Relaxed surfaces of BaSrO2 (I41/amd)

Miller indices refer to the conventional cell with roughly a = 5.4 Å, c = 10.7 Å. A slab's termination, or an adsorbate's site, needn't be the most stable one. Unless it was free, the lattice is the bulk crystal's, which may come from another functional.

A (100) slab (8 Ba, 16 O and 8 Sr atoms), relaxed in r2SCAN:
32
Lattice="5.3603 0 0 0 10.7203 0 0 0 23.8405" pbc="T T F"
Ba 4.02 1.402 7.814
Ba 1.34 9.319 7.814
O 1.34 1.51 8.05
O 4.02 9.21 8.05
Sr 1.34 4.065 8.058
O 4.02 4.114 8.066
O 1.34 6.606 8.066
Sr 4.02 6.656 8.058
O 4.02 1.236 10.412
O 1.34 9.484 10.412
Sr 1.34 1.327 10.494
Sr 4.02 9.393 10.494
O 1.34 3.928 10.572
O 4.02 6.792 10.572
Ba 4.02 4 10.659
Ba 1.34 6.72 10.659
Ba 4.02 1.36 13.181
Ba 1.34 9.361 13.181
O 1.34 1.432 13.269
Sr 1.34 4.033 13.346
Sr 4.02 6.688 13.346
O 4.02 9.289 13.269
O 4.02 4.124 13.429
O 1.34 6.596 13.429
O 4.02 1.246 15.775
Sr 1.34 1.296 15.782
O 1.34 3.85 15.791
O 4.02 6.87 15.791
Sr 4.02 9.425 15.782
O 1.34 9.474 15.775
Ba 4.02 3.958 16.027
Ba 1.34 6.762 16.027

A (001) slab (6 Ba, 12 O and 6 Sr atoms), relaxed in r2SCAN:
24
Lattice="5.3603 0 0 0 5.3603 0 0 0 29.4581" pbc="T T F"
Ba 0 4.02 7.925
O 2.68 4.02 8.103
O 0 1.34 8.216
Sr 2.68 1.34 8.159
O 2.68 1.34 10.561
Sr 0 1.34 10.687
Ba 2.68 4.02 10.73
O 0 4.02 10.751
O 0 1.34 13.255
Ba 2.68 1.34 13.394
Sr 0 4.02 13.377
O 2.68 4.02 13.568
O 0 4.02 15.89
Ba 0 1.34 16.064
Sr 2.68 4.02 16.081
O 2.68 1.34 16.203
Ba 0 4.02 18.728
O 2.68 4.02 18.708
Sr 2.68 1.34 18.771
O 0 1.34 18.897
O 2.68 1.34 21.242
Sr 0 1.34 21.299
O 0 4.02 21.356
Ba 2.68 4.02 21.533

A (101) slab (6 Ba, 12 O and 6 Sr atoms), relaxed in r2SCAN:
24
Lattice="5.3603 0 0 -2.6802 5.9929 0 0 0 28.9846" pbc="T T F"
Ba 1.34 1.438 7.868
O 4.02 1.459 8.19
O 1.34 3.557 9.238
Sr -1.34 3.536 9.295
O -1.34 5.976 10.012
Sr 1.34 5.964 10.089
O 4.02 2.322 11.492
Ba 1.34 2.34 11.552
Ba -1.34 4.814 12.68
O 1.34 4.884 12.767
Sr 4.02 1.18 13.894
O 1.34 1.263 14.019
O -1.34 3.531 14.965
Sr 1.34 3.614 15.09
O 1.34 5.903 16.218
Ba -1.34 5.973 16.305
Ba 4.02 2.454 17.433
O 1.34 2.471 17.493
Sr 1.34 4.823 18.895
O -1.34 4.81 18.973
O 4.02 1.237 19.747
Sr 1.34 1.258 19.69
O 1.34 3.335 20.795
Ba -1.34 3.356 21.117
